Relaxed surfaces of KCoAs (P4/nmm)

Miller indices refer to the conventional cell with roughly a = 3.9 Å, c = 8.3 Å. A slab's termination, or an adsorbate's site, needn't be the most stable one. Unless it was free, the lattice is the bulk crystal's, which may come from another functional.

A (001) slab (2 As, 2 Co and 2 K atoms), relaxed in r2SCAN+rVV10:
6
Lattice="3.7728 0 0 0 3.7728 0 0 0 21.9162" pbc="T T F"
K 0.943 0.943 7.841
As 2.83 2.83 9.642
Co 2.83 0.943 10.958
Co 0.943 2.83 10.958
As 0.943 0.943 12.275
K 2.83 2.83 14.075
